Relaxed point defects in BiCuO2 (P21/m)

Each is one defect in a periodic cell, named by the atoms that it adds and removes. Nearby atoms may have rearranged, and its site needn't be the most stable one. Unless it was free, the lattice is the bulk crystal's, which may come from another functional.

One O vacancy (Bi16Cu16O31, charge +2), loosely relaxed in r2SCAN+rVV10:
63
Lattice="-3.0198 7.1176 5.895 3.0198 7.1176 -5.895 -12.0387 0 0.1238" pbc="T T T"
Cu -0.276 6.234 -4.927
Cu -6.293 6.18 -4.842
Bi -9.285 8.005 -4.158
Bi -3.296 8.006 -4.176
O 1.357 6.233 -4.127
O -4.678 6.19 -3.963
O -10.283 8.01 -1.774
O -4.318 8.008 -1.786
O -10.358 4.443 -1.713
O -4.387 4.482 -1.733
O -4.39 11.547 -1.737
O -10.358 11.573 -1.718
Bi 0.299 2.671 -1.61
Bi -5.658 6.21 -1.623
Bi 0.332 6.231 -1.633
Bi -5.651 9.815 -1.629
Bi 0.329 9.785 -1.635
Bi -5.796 2.663 -1.483
Cu -8.743 4.443 -0.875
Cu -2.738 4.521 -0.919
Cu -2.683 8.007 -0.948
Cu -2.745 11.508 -0.915
Cu -8.743 11.576 -0.878
O -0.939 0.889 -0.466
O -0.968 4.486 -0.498
Cu -8.975 8.011 -0.476
O -0.921 8.006 -0.489
O -0.974 11.521 -0.497
O -6.995 0.89 -0.372
O -6.971 4.423 -0.426
O -6.972 11.593 -0.426
O -5.067 2.682 0.547
O -5.143 6.384 0.512
O -5.147 9.638 0.509
O -5.074 13.34 0.544
O -11.06 2.703 0.579
O -11.027 6.233 0.575
O -11.03 9.786 0.574
O -11.069 13.304 0.58
Cu -9.299 2.713 1.035
Cu -3.288 2.676 0.966
Cu -3.358 6.345 0.956
Cu -3.363 9.679 0.963
Cu -9.281 6.238 1.063
Cu -9.285 9.788 1.068
Bi -6.272 4.474 1.624
Bi -6.274 11.544 1.626
Bi -12.361 4.455 1.706
Bi -12.373 8.004 1.734
Bi -12.369 11.552 1.707
O -1.656 2.66 1.768
O -7.62 6.326 1.78
O -1.722 6.25 1.766
O -7.625 9.696 1.788
O -1.726 9.756 1.771
O -7.693 2.706 1.93
Bi -6.217 8.009 2.024
O -13.393 8.003 4.206
O -7.359 8.008 4.163
Bi -2.726 6.224 4.283
Bi -8.819 6.24 4.405
Cu -5.729 8.007 5.015
Cu -11.785 7.994 5.057

One O vacancy (Bi16Cu16O31, charge +1, atomic moments summing to 0.8 μB), loosely relaxed in r2SCAN+rVV10:
63
Lattice="-3.0198 7.1176 5.895 3.0198 7.1176 -5.895 -12.0387 0 0.1238" pbc="T T T"
Cu -6.293 6.191 -4.853
Cu -0.246 6.284 -4.949
Bi -9.266 8.008 -4.195
Bi -3.279 8.009 -4.235
O 1.373 6.256 -4.112
O -4.677 6.214 -3.982
O -10.323 4.443 -1.697
O -4.38 4.516 -1.686
O -4.355 8.009 -1.728
O -4.374 11.523 -1.692
O -10.337 11.577 -1.7
Bi 0.289 2.687 -1.63
Bi -5.687 6.209 -1.588
Bi 0.394 6.263 -1.624
O -10.164 8.002 -1.589
Bi 0.392 9.749 -1.625
Bi -5.676 9.824 -1.588
Bi -5.748 2.67 -1.538
Cu -8.697 4.412 -0.871
Cu -2.737 4.539 -0.89
Cu -2.7 8.007 -0.942
Cu -2.727 11.495 -0.901
Cu -8.717 11.597 -0.866
O -0.954 0.891 -0.495
O -0.96 4.483 -0.506
O -0.932 8.006 -0.496
O -0.953 11.526 -0.508
O -7.01 0.895 -0.393
O -6.938 4.418 -0.397
Cu -8.678 7.995 -0.388
O -6.952 11.599 -0.402
O -5.031 2.611 0.506
O -5.174 6.338 0.528
O -5.161 9.695 0.527
O -5.035 13.409 0.505
O -11.062 2.694 0.566
O -11.06 6.217 0.598
O -11.057 9.79 0.596
O -11.074 13.322 0.566
Cu -3.263 2.604 0.941
Cu -9.297 2.71 1.03
Cu -3.391 6.343 0.979
Cu -3.374 9.685 0.969
Cu -9.316 6.07 1.069
Cu -9.316 9.927 1.073
Bi -6.629 8.015 1.578
Bi -6.254 4.423 1.678
Bi -12.37 4.458 1.695
Bi -12.384 8.005 1.721
Bi -12.366 11.55 1.693
Bi -6.259 11.598 1.674
O -1.648 2.634 1.787
O -1.736 6.245 1.766
O -1.727 9.769 1.771
O -7.691 2.689 1.918
O -7.749 5.992 1.97
O -7.751 10.029 1.974
O -7.365 8.007 4.039
O -13.408 8.005 4.194
Bi -2.737 6.216 4.265
Bi -8.773 6.235 4.353
Cu -5.725 7.997 4.866
Cu -11.793 7.998 5.042

One Bi vacancy (Bi15Cu16O32, charge -3), loosely relaxed in r2SCAN+rVV10:
63
Lattice="-3.0198 7.1176 5.895 3.0198 7.1176 -5.895 -12.0387 0 0.1238" pbc="T T T"
Cu -0.323 6.18 -4.952
Cu -6.295 6.203 -4.83
Bi -3.269 8.006 -4.257
O 1.147 5.991 -3.97
O -4.642 6.219 -4.02
O -4.371 4.439 -1.761
O -4.358 8.007 -1.766
O -4.363 11.582 -1.771
Bi 0.395 6.236 -1.686
O -10.331 8.016 -1.653
Bi 0.394 9.793 -1.685
Bi -5.783 2.678 -1.581
O -10.29 4.518 -1.64
Bi -5.723 9.791 -1.552
O -10.286 11.514 -1.633
Bi 0.264 2.641 -1.515
Bi -5.728 6.231 -1.548
Cu -2.743 4.433 -0.911
Cu -8.704 8.015 -0.88
Cu -2.734 8.007 -0.914
Cu -2.732 11.572 -0.922
Cu -8.706 4.494 -0.8
Cu -8.693 11.521 -0.808
O -0.992 4.422 -0.454
O -0.983 8.014 -0.468
O -0.984 11.593 -0.451
O -6.999 0.888 -0.42
O -6.934 4.469 -0.386
O -6.942 8.014 -0.398
O -6.925 11.547 -0.385
O -5.105 2.634 0.474
O -5.033 6.237 0.525
O -5.033 9.788 0.523
O -5.101 13.378 0.468
O -11.042 2.764 0.61
O -11.042 6.264 0.579
O -11.045 9.765 0.581
O -11.053 13.268 0.61
Cu -3.351 2.717 0.961
Cu -3.261 6.249 0.982
Cu -9.288 6.253 1.033
Cu -9.293 9.788 1.041
Cu -3.262 9.79 0.984
Cu -9.299 2.693 1.05
Bi -6.274 4.442 1.677
Bi -12.31 8.013 1.686
Bi -6.279 8.01 1.68
Bi -6.27 11.576 1.681
Bi -12.364 4.331 1.755
O -1.637 6.242 1.789
O -1.64 9.78 1.794
Bi -12.364 11.692 1.765
O -7.655 2.675 1.875
O -1.874 2.918 1.931
O -7.647 6.217 1.872
O -7.649 9.807 1.874
O -7.469 8.013 4.101
O -13.391 8.011 4.246
Bi -8.797 6.226 4.305
Bi -2.759 6.271 4.377
Cu -5.782 8.012 4.841
O -4.014 8.013 5.032
Cu -11.787 7.995 5.06

One Bi vacancy (Bi15Cu16O32, charge -2, atomic moments summing to 1 μB), loosely relaxed in r2SCAN+rVV10:
63
Lattice="-3.0198 7.1176 5.895 3.0198 7.1176 -5.895 -12.0387 0 0.1238" pbc="T T T"
Cu -0.323 6.18 -4.944
Cu -6.289 6.219 -4.845
Bi -3.27 8.006 -4.262
O 1.147 5.982 -3.965
O -4.644 6.223 -4.027
O -4.364 4.443 -1.758
O -4.356 8.01 -1.76
O -4.36 11.58 -1.767
Bi 0.386 6.238 -1.689
O -10.334 8.012 -1.651
Bi 0.391 9.787 -1.686
Bi -5.77 2.68 -1.586
O -10.299 4.499 -1.633
O -10.296 11.526 -1.622
Bi 0.266 2.637 -1.513
Bi -5.723 6.232 -1.548
Bi -5.719 9.793 -1.55
Cu -2.736 4.432 -0.911
Cu -8.707 8.005 -0.879
Cu -2.739 7.996 -0.904
Cu -2.735 11.564 -0.913
Cu -8.71 4.477 -0.8
Cu -8.697 11.517 -0.814
O -0.985 4.418 -0.455
O -0.987 8.017 -0.47
O -0.984 11.607 -0.459
O -7.002 0.892 -0.426
O -6.938 4.472 -0.386
O -6.945 8.016 -0.399
O -6.931 11.549 -0.391
O -5.101 2.634 0.474
O -5.031 6.235 0.526
O -5.029 9.787 0.525
O -5.099 13.378 0.47
O -11.048 2.753 0.614
O -11.044 6.262 0.58
O -11.044 9.762 0.581
O -11.049 13.273 0.613
Cu -9.303 2.699 1.044
Cu -3.347 2.732 0.963
Cu -9.29 6.26 1.03
Cu -3.26 6.254 0.99
Cu -9.291 9.798 1.034
Cu -3.259 9.8 0.988
Bi -6.279 4.443 1.68
Bi -12.304 8.015 1.68
Bi -6.286 8.013 1.68
Bi -6.276 11.579 1.678
Bi -12.354 4.332 1.759
O -1.635 6.243 1.789
O -1.636 9.783 1.79
Bi -12.361 11.691 1.759
O -7.661 2.673 1.868
O -1.868 2.92 1.931
O -7.652 6.218 1.869
O -7.651 9.81 1.87
O -7.464 8.012 4.106
O -13.394 8.011 4.247
Bi -8.787 6.226 4.307
Bi -2.752 6.268 4.38
Cu -5.785 7.996 4.858
O -4.018 8.005 5.031
Cu -11.787 7.991 5.052

One interstitial O atom (Bi16Cu16O33, charge -2), loosely relaxed in r2SCAN+rVV10:
65
Lattice="-3.0198 7.1176 5.895 3.0198 7.1176 -5.895 -12.0387 0 0.1238" pbc="T T T"
Cu -6.297 6.237 -4.866
Cu -0.251 6.234 -4.939
Bi -9.27 7.989 -4.202
Bi -3.321 8.034 -4.23
O 1.373 6.227 -4.1
O -4.664 6.23 -4.05
O -10.352 11.428 -1.768
O -4.368 11.559 -1.803
O -10.386 4.452 -1.689
O -4.381 4.469 -1.749
O -10.385 7.999 -1.682
O -4.379 7.996 -1.746
Bi -5.743 2.695 -1.555
Bi 0.292 2.682 -1.644
Bi 0.272 6.227 -1.58
Bi -5.74 9.771 -1.559
Bi 0.293 9.77 -1.637
Bi -5.819 6.231 -1.544
Cu -2.71 11.655 -0.989
Cu -8.754 4.444 -0.857
Cu -2.762 4.489 -0.904
Cu -8.748 8.008 -0.862
Cu -2.758 7.969 -0.906
Cu -8.771 11.531 -0.869
O -0.94 0.858 -0.492
O -0.992 4.48 -0.458
O -0.988 7.972 -0.458
O -0.932 11.591 -0.49
O -6.997 0.87 -0.414
O -6.991 4.477 -0.421
O -6.985 7.988 -0.419
O -7.006 11.594 -0.413
O -5.062 2.617 0.487
O -5.099 6.228 0.483
O -5.062 9.845 0.486
O -5.032 13.346 0.489
O -11.092 2.68 0.564
O -11.069 6.224 0.593
O -11.082 9.778 0.57
O -11.092 13.346 0.659
Cu -3.291 2.592 0.891
Cu -3.29 9.863 0.888
Cu -9.326 2.657 1.035
Cu -9.295 6.238 1.015
Cu -3.339 6.235 0.979
Cu -9.312 9.794 1.033
Bi -12.384 4.431 1.746
Bi -12.383 8.017 1.748
O -1.68 9.817 1.747
Bi -6.337 11.545 1.66
Bi -12.288 11.579 1.696
O -1.682 2.631 1.752
Bi -6.236 4.552 1.773
O -1.699 6.227 1.798
Bi -6.237 7.923 1.763
O -7.727 2.612 1.897
O -7.679 6.237 1.871
O -7.708 9.833 1.89
O -4.999 6.205 3.211
O -7.391 8.019 4.092
O -13.365 8.15 4.126
Bi -2.902 6.226 4.221
Bi -8.751 6.23 4.337
Cu -5.741 7.919 4.916
Cu -11.777 8.052 5.014

One interstitial O atom (Bi16Cu16O33, charge -1, atomic moments summing to 1 μB), loosely relaxed in r2SCAN+rVV10:
65
Lattice="-3.0198 7.1176 5.895 3.0198 7.1176 -5.895 -12.0387 0 0.1238" pbc="T T T"
Cu -0.23 6.174 -4.955
Cu -6.273 6.263 -4.852
Bi -9.317 7.996 -4.166
Bi -3.298 8.05 -4.236
O 1.365 6.2 -4.069
O -4.626 6.259 -4.061
O -4.389 4.497 -1.788
O -4.303 11.608 -1.831
O -10.455 4.445 -1.671
O -10.397 7.989 -1.656
O -4.36 8.011 -1.736
O -10.378 11.465 -1.68
Bi -5.755 2.714 -1.576
Bi 0.253 2.657 -1.623
Bi -5.79 6.25 -1.604
Bi 0.236 6.225 -1.578
Bi -5.699 9.808 -1.614
Bi 0.271 9.761 -1.588
Cu -2.593 11.732 -1.115
Cu -8.798 4.443 -0.902
Cu -2.789 4.505 -0.909
Cu -2.767 7.947 -0.867
Cu -8.746 8.035 -0.872
Cu -8.757 11.546 -0.847
O -7.018 4.48 -0.59
O -0.985 0.868 -0.453
O -6.958 0.889 -0.428
O -1.031 4.48 -0.442
O -1.009 7.967 -0.417
O -6.973 8.071 -0.446
O -6.982 11.617 -0.436
O -0.893 11.585 -0.401
O -5.076 2.701 0.481
O -5.138 6.218 0.474
O -5.018 9.881 0.453
O -5.005 13.333 0.468
O -11.146 2.687 0.581
O -11.12 6.209 0.602
O -11.087 9.754 0.623
O -11.073 13.35 0.711
Cu -3.319 2.679 0.947
Cu -3.253 9.922 0.868
Cu -9.378 2.606 1.025
Cu -9.349 6.288 1.009
Cu -9.311 9.784 1.037
Cu -3.404 6.161 1.061
Bi -6.329 4.551 1.649
Bi -6.31 8.05 1.642
Bi -6.289 11.602 1.618
Bi -12.391 4.43 1.745
O -1.716 2.654 1.816
O -7.721 6.362 1.831
Bi -12.395 8.009 1.78
O -7.663 9.828 1.826
O -1.679 9.83 1.774
Bi -12.28 11.575 1.784
O -7.787 2.521 1.89
O -1.752 6.211 1.86
O -4.708 5.349 3.141
O -7.363 8.036 4.102
O -13.348 8.174 4.16
Bi -2.771 6.163 4.285
Bi -8.735 6.27 4.309
Cu -5.765 8.007 4.977
Cu -11.748 8.072 5.016

One interstitial Cu atom (Bi16Cu17O32, charge +1), loosely relaxed in r2SCAN+rVV10:
65
Lattice="-3.0198 7.1176 5.895 3.0198 7.1176 -5.895 -12.0387 0 0.1238" pbc="T T T"
Cu -0.25 6.231 -4.921
Cu -6.285 6.263 -4.856
Bi -3.22 7.972 -4.273
O -4.641 6.234 -4.063
Bi -9.336 7.989 -4.068
O 1.344 6.237 -4.015
O -4.34 4.449 -1.786
O -4.325 7.993 -1.769
O -4.323 11.563 -1.829
O -10.401 8.033 -1.659
Bi 0.258 2.649 -1.572
Bi -5.702 2.66 -1.612
O -10.401 4.453 -1.621
Bi -5.708 6.234 -1.613
Bi 0.26 6.26 -1.57
Bi -5.691 9.784 -1.605
O -10.437 11.566 -1.627
Bi 0.205 9.767 -1.51
Cu -8.686 4.439 -0.973
Cu -2.729 4.452 -0.926
Cu -2.73 7.987 -0.894
Cu -8.735 8.065 -0.888
Cu -2.746 11.562 -0.913
Cu -8.767 11.552 -0.84
O -6.959 4.443 -0.465
O -6.986 11.56 -0.458
O -6.961 0.854 -0.45
O -0.959 0.92 -0.386
O -0.985 4.451 -0.379
O -6.964 8.035 -0.449
O -0.972 7.98 -0.388
O -0.997 11.568 -0.389
O -5.084 2.67 0.472
O -5.093 6.225 0.471
O -5.016 9.824 0.461
O -5.015 13.307 0.46
O -10.982 2.609 0.605
O -10.983 6.301 0.61
O -11.104 9.787 0.66
O -11.094 13.351 0.659
Cu -10.318 4.454 0.787
Cu -9.204 2.396 1.043
Cu -3.344 2.649 0.962
Cu -3.359 6.261 0.972
Cu -9.318 9.747 1.049
Cu -3.269 9.808 0.973
Cu -9.205 6.509 1.052
Bi -6.296 4.444 1.615
Bi -6.242 8.038 1.623
Bi -6.298 11.561 1.606
Bi -12.364 8.027 1.825
O -7.667 9.772 1.83
Bi -12.327 11.57 1.784
O -7.599 2.588 1.87
O -1.777 2.602 1.885
O -7.599 6.301 1.871
O -1.785 6.298 1.886
O -1.676 9.788 1.881
Bi -12.664 4.452 1.966
O -7.334 8.02 4.128
O -13.418 7.988 4.236
Bi -8.706 6.228 4.289
Bi -2.809 6.252 4.385
Cu -11.752 7.932 5.007
Cu -5.734 8.027 4.997

One interstitial Bi atom (Bi17Cu16O32, charge +3), loosely relaxed in r2SCAN+rVV10:
65
Lattice="-3.0198 7.1176 5.895 3.0198 7.1176 -5.895 -12.0387 0 0.1238" pbc="T T T"
Cu -0.26 6.207 -4.859
Cu -6.292 6.327 -4.844
Bi -3.248 8.001 -4.273
Bi -9.375 7.974 -4.058
O -4.652 6.247 -4.043
O 1.352 6.188 -3.994
O -4.329 4.443 -1.821
O -4.301 8.016 -1.778
Bi -5.662 2.63 -1.676
Bi -5.669 6.249 -1.679
O -10.408 11.574 -1.653
O -4.284 11.567 -1.735
O -10.391 8.035 -1.643
Bi 0.271 2.675 -1.498
O -10.348 4.455 -1.497
Bi 0.278 6.242 -1.502
Bi -5.658 9.792 -1.513
Bi 0.219 9.771 -1.518
Cu -8.633 4.433 -0.999
Cu -8.688 8.148 -1.004
Cu -2.733 4.45 -0.924
Cu -2.705 7.995 -0.904
Cu -2.693 11.572 -0.865
Cu -8.757 11.562 -0.833
O -6.957 0.846 -0.471
O -6.923 4.426 -0.506
O -6.956 8.037 -0.481
O -0.959 0.935 -0.382
O -0.992 4.453 -0.361
O -0.958 7.982 -0.375
O -6.982 11.562 -0.407
O -0.94 11.568 -0.374
O -5.074 2.674 0.436
O -5.085 6.199 0.434
O -5.035 9.764 0.555
O -5.035 13.36 0.554
O -10.975 2.659 0.69
O -10.97 6.25 0.689
O -11.078 9.786 0.661
O -11.089 13.361 0.663
Cu -3.337 2.64 0.948
Cu -9.251 1.879 1.048
Cu -3.353 6.258 0.961
Cu -9.256 7.084 1.049
Cu -9.297 9.695 1.038
Cu -3.278 9.788 1.031
Bi -9.539 4.482 1.387
Bi -6.121 4.433 1.534
Bi -6.271 7.988 1.614
Bi -6.299 11.556 1.661
O -7.7 2.697 1.81
O -7.719 6.174 1.779
Bi -12.401 8.053 1.845
O -7.664 9.752 1.85
Bi -12.29 11.571 1.776
O -1.791 2.623 1.901
O -1.8 6.287 1.906
O -1.672 9.836 1.907
Bi -12.688 4.456 1.952
O -7.316 7.972 4.104
O -13.409 7.993 4.251
Bi -8.687 6.209 4.387
Bi -2.795 6.26 4.377
Cu -11.713 7.872 4.906
Cu -5.729 7.997 4.998

One interstitial Bi atom (Bi17Cu16O32, charge +1), loosely relaxed in r2SCAN+rVV10:
65
Lattice="-3.0198 7.1176 5.895 3.0198 7.1176 -5.895 -12.0387 0 0.1238" pbc="T T T"
Cu -0.291 6.185 -4.951
Cu -6.273 6.246 -4.849
O 1.346 6.221 -4.164
Bi -9.299 7.969 -4.221
Bi -3.317 7.933 -4.091
O -4.687 6.206 -3.918
O -4.958 9.279 -3.899
O -10.504 4.455 -1.822
O -10.342 7.984 -1.757
O -10.319 11.564 -1.78
O -4.427 11.572 -1.783
Bi 0.242 2.648 -1.722
Bi 0.222 6.254 -1.729
Bi 0.338 9.795 -1.691
O -4.433 4.452 -1.625
O -4.392 7.998 -1.583
Bi -5.779 2.673 -1.527
Bi -5.774 6.23 -1.517
Bi -5.827 9.752 -1.425
Cu -8.831 4.472 -1.154
Cu -2.75 11.58 -1.06
Cu -2.757 4.44 -0.921
Cu -8.728 8.045 -0.903
Cu -2.712 8.071 -0.915
Cu -8.762 11.555 -0.838
O -0.987 4.438 -0.557
O -7.131 4.462 -0.551
O -0.984 11.574 -0.574
O -0.943 0.809 -0.538
O -0.943 8.081 -0.537
O -6.978 0.868 -0.322
O -6.988 8.043 -0.318
O -7.032 11.565 -0.28
O -11.17 2.647 0.464
O -11.173 6.232 0.453
O -11.031 9.821 0.504
O -11.032 13.317 0.506
O -5.042 2.674 0.59
O -5.048 6.222 0.604
O -5.082 9.852 0.597
O -5.091 13.285 0.593
Cu -3.212 2.543 0.879
Cu -3.221 6.351 0.902
Cu -3.298 9.828 0.947
Cu -9.527 2.176 1.047
Cu -9.532 6.696 1.035
Cu -9.295 9.781 1.05
Bi -12.293 4.439 1.622
Bi -7.873 4.44 1.615
Bi -12.331 11.565 1.615
O -1.611 2.629 1.742
O -1.607 6.259 1.74
Bi -12.318 8.039 1.675
O -1.661 9.79 1.732
Bi -6.284 11.568 1.75
Bi -6.337 8.08 1.801
Bi -4.965 4.441 1.981
O -7.979 6.725 1.983
O -7.709 9.811 1.984
O -13.345 8.032 4.122
Bi -2.672 6.229 4.205
O -7.413 8.018 4.305
Bi -8.855 6.269 4.466
Cu -5.731 7.923 4.973
Cu -11.736 7.967 4.987

One interstitial Bi atom (Bi17Cu16O32, charge +2, atomic moments summing to 0.9 μB), loosely relaxed in r2SCAN+rVV10:
65
Lattice="-3.0198 7.1176 5.895 3.0198 7.1176 -5.895 -12.0387 0 0.1238" pbc="T T T"
Cu -6.269 6.239 -4.855
Cu -0.291 6.184 -4.945
O 1.348 6.226 -4.165
Bi -9.305 7.967 -4.225
Bi -3.332 7.934 -4.109
O -4.687 6.21 -3.918
O -4.959 9.304 -3.888
O -10.495 4.452 -1.822
O -10.34 7.972 -1.753
O -10.334 11.564 -1.774
O -4.437 11.565 -1.797
Bi 0.24 2.651 -1.724
Bi 0.236 6.246 -1.719
Bi 0.364 9.769 -1.665
O -4.426 4.45 -1.639
O -4.391 7.998 -1.581
Bi -5.769 2.672 -1.545
Bi -5.766 6.23 -1.542
Bi -5.83 9.742 -1.411
Cu -8.827 4.467 -1.146
Cu -2.756 11.577 -1.07
Cu -2.754 4.442 -0.929
Cu -8.737 8.024 -0.89
Cu -2.719 8.074 -0.905
Cu -8.769 11.555 -0.843
O -0.991 4.441 -0.552
O -7.115 4.455 -0.56
O -0.987 11.566 -0.586
O -0.95 0.825 -0.536
O -0.951 8.066 -0.531
O -6.989 0.887 -0.323
O -6.998 8.016 -0.319
O -7.036 11.562 -0.288
O -11.164 2.662 0.465
O -11.167 6.223 0.469
O -11.04 9.811 0.521
O -11.035 13.325 0.519
O -5.048 2.693 0.588
O -5.046 6.213 0.591
O -5.083 9.842 0.611
O -5.092 13.289 0.605
Cu -3.213 2.553 0.856
Cu -3.213 6.368 0.866
Cu -9.508 2.236 1.033
Cu -9.517 6.653 1.048
Cu -3.298 9.828 0.951
Cu -9.301 9.777 1.052
Bi -12.304 4.443 1.624
Bi -7.83 4.449 1.586
Bi -12.345 11.566 1.617
O -1.628 2.626 1.744
O -1.624 6.259 1.747
Bi -12.326 8.036 1.675
O -1.662 9.786 1.735
Bi -6.303 11.563 1.749
Bi -6.359 8.082 1.785
Bi -4.877 4.453 1.911
O -7.982 6.707 2.012
O -7.715 9.804 1.985
O -13.353 8.035 4.135
Bi -2.654 6.243 4.226
O -7.412 8.024 4.317
Bi -8.854 6.275 4.481
Cu -5.739 7.939 4.993
Cu -11.751 7.971 5.005

O in place of one Cu atom (Bi16Cu15O33, charge +1), loosely relaxed in r2SCAN+rVV10:
64
Lattice="-3.0198 7.1176 5.895 3.0198 7.1176 -5.895 -12.0387 0 0.1238" pbc="T T T"
Cu -0.253 6.182 -4.947
Cu -6.28 6.228 -4.844
Bi -3.279 8.005 -4.208
O 1.377 6.145 -4.117
O -4.662 6.229 -3.989
Bi -9.369 8.005 -4.05
O -10.548 8.009 -2.007
O -10.35 4.412 -1.728
O -4.372 4.478 -1.729
Bi 0.307 6.238 -1.735
O -4.393 8.005 -1.721
Bi 0.309 9.779 -1.73
O -4.379 11.542 -1.726
O -10.349 11.607 -1.739
Bi 0.294 2.663 -1.57
Bi -5.722 6.199 -1.568
Bi -5.72 9.816 -1.567
Bi -5.742 2.666 -1.531
Cu -8.753 4.376 -0.863
Cu -2.727 4.484 -0.914
Cu -2.736 8.004 -0.94
Cu -2.742 11.524 -0.898
Cu -8.751 11.629 -0.87
O -0.958 8.009 -0.557
O -0.966 4.436 -0.48
O -0.973 11.586 -0.481
O -6.978 0.893 -0.384
O -0.986 0.887 -0.396
O -6.992 4.428 -0.391
O -6.993 11.579 -0.389
O -7.165 8.009 -0.241
O -8.599 8.016 -0.015
O -5.044 2.662 0.523
O -10.993 6.286 0.462
O -5.111 6.282 0.53
O -11.003 9.733 0.466
O -5.103 9.733 0.532
O -5.049 13.347 0.522
O -11.063 2.706 0.606
O -11.058 13.3 0.6
Cu -9.2 6.352 0.842
Cu -3.269 2.716 0.946
Cu -9.216 9.683 0.866
Cu -3.332 6.272 0.957
Cu -3.324 9.749 0.953
Cu -9.304 2.668 1.059
Bi -12.329 8.007 1.626
Bi -6.3 4.441 1.674
Bi -12.317 4.482 1.693
O -1.68 6.262 1.723
O -1.677 9.757 1.727
Bi -12.316 11.534 1.689
Bi -6.299 11.564 1.674
O -1.64 2.75 1.774
Bi -6.287 8.005 1.821
O -7.684 2.664 1.914
O -7.676 6.201 1.905
O -7.675 9.799 1.908
O -7.374 8.006 4.142
Bi -2.728 6.234 4.32
O -13.381 8.007 4.251
Bi -8.771 6.232 4.368
Cu -5.76 7.988 5.018
Cu -11.767 7.997 5.072

O in place of one Cu atom (Bi16Cu15O33, charge -1), loosely relaxed in r2SCAN+rVV10:
64
Lattice="-3.0198 7.1176 5.895 3.0198 7.1176 -5.895 -12.0387 0 0.1238" pbc="T T T"
Cu -6.28 6.247 -4.856
Cu -0.264 6.164 -4.925
Bi -3.269 8.003 -4.249
O 1.361 6.147 -4.073
O -4.65 6.241 -4.031
Bi -9.4 8.009 -3.975
O -10.614 8.012 -1.95
O -4.371 4.472 -1.772
O -4.373 11.538 -1.771
O -10.392 4.425 -1.683
Bi 0.261 6.235 -1.676
O -4.395 8.002 -1.745
Bi 0.261 9.795 -1.677
O -10.388 11.605 -1.688
Bi -5.723 2.667 -1.586
Bi -5.754 6.216 -1.55
Bi -5.746 9.788 -1.553
Bi 0.279 2.664 -1.538
Cu -2.752 4.447 -0.909
Cu -2.765 7.999 -0.924
Cu -2.751 11.552 -0.912
Cu -8.776 4.428 -0.843
Cu -8.772 11.571 -0.849
O -8.403 8.023 -0.519
O -0.999 8.014 -0.515
O -6.958 0.887 -0.424
O -7.003 4.448 -0.409
O -0.993 4.414 -0.44
O -7.001 11.553 -0.411
O -0.993 11.605 -0.446
O -0.982 0.894 -0.34
O -6.929 8.01 -0.318
O -5.043 2.681 0.497
O -5.057 6.22 0.52
O -11.064 6.29 0.505
O -11.057 9.741 0.502
O -5.058 9.784 0.522
O -5.05 13.323 0.5
O -11.08 2.705 0.641
O -11.072 13.32 0.634
Cu -9.231 6.492 0.841
Cu -9.215 9.484 0.803
Cu -3.276 2.718 0.966
Cu -3.289 6.231 0.974
Cu -3.288 9.792 0.974
Cu -9.314 2.655 1.062
Bi -12.305 8.015 1.65
Bi -12.298 4.499 1.717
Bi -6.325 4.46 1.65
Bi -12.294 11.527 1.712
Bi -6.329 11.537 1.651
O -1.656 2.753 1.826
O -1.661 6.254 1.788
Bi -6.272 8.001 1.813
O -1.662 9.775 1.791
O -7.674 2.646 1.871
O -7.672 6.275 1.894
O -7.674 9.726 1.908
O -7.35 8 4.153
Bi -8.75 6.221 4.313
O -13.393 8.017 4.265
Bi -2.737 6.25 4.353
Cu -11.754 8.012 5.047
Cu -5.747 8.002 5.052

O in place of one Bi atom (Bi15Cu16O33, charge -1), loosely relaxed in r2SCAN+rVV10:
64
Lattice="-3.0198 7.1176 5.895 3.0198 7.1176 -5.895 -12.0387 0 0.1238" pbc="T T T"
O 1.885 7.32 -5.707
Cu -0.268 6.263 -4.902
Cu -6.193 6.16 -4.769
O 1.494 6.502 -4.54
Bi -3.307 8.033 -4.112
O -4.607 6.231 -3.876
O -10.289 4.711 -1.843
Bi 0.383 2.723 -1.669
O -4.374 4.421 -1.678
O -4.362 8.034 -1.667
Bi 0.418 9.783 -1.72
O -10.294 11.532 -1.675
O -4.367 11.561 -1.647
Bi -5.724 2.651 -1.495
Bi -5.741 6.238 -1.461
Bi 0.289 6.303 -1.54
O -10.333 8.01 -1.55
Bi -5.77 9.78 -1.436
Cu -2.72 4.467 -0.889
Cu -8.746 4.563 -0.892
Cu -2.714 11.525 -0.887
Cu -8.694 8.002 -0.804
Cu -2.737 7.999 -0.828
Cu -8.71 11.57 -0.773
O -0.945 4.489 -0.503
O -0.946 11.519 -0.508
O -7 4.435 -0.36
O -0.975 7.955 -0.397
O -6.977 0.847 -0.299
O -6.937 8.006 -0.326
O -6.951 11.59 -0.278
O -11.037 2.784 0.522
O -10.893 13.097 0.547
O -5.122 2.656 0.568
O -11.067 6.221 0.613
O -5.034 6.186 0.598
O -11.043 9.839 0.635
O -5.051 9.781 0.625
O -5.05 13.339 0.655
Cu -9.319 2.695 1.049
Cu -3.38 2.76 1.029
Cu -3.262 6.196 1.046
Cu -3.267 9.782 1.013
Cu -9.303 6.243 1.071
Cu -9.28 9.782 1.106
Bi -12.172 11.594 1.616
Bi -12.319 4.278 1.737
Bi -6.352 4.452 1.73
Bi -12.326 7.963 1.777
Bi -6.242 8.009 1.802
O -1.648 9.754 1.843
Bi -6.295 11.548 1.811
O -7.722 2.665 1.941
O -1.843 2.866 1.914
O -1.628 6.197 1.859
O -7.709 6.208 1.962
O -7.658 9.773 1.975
O -4.492 8.624 3.916
Bi -2.668 6.213 4.343
O -13.369 7.991 4.279
O -7.286 7.991 4.28
Bi -8.738 6.22 4.45
Cu -11.763 7.976 5.141
Cu -5.661 7.87 5.179
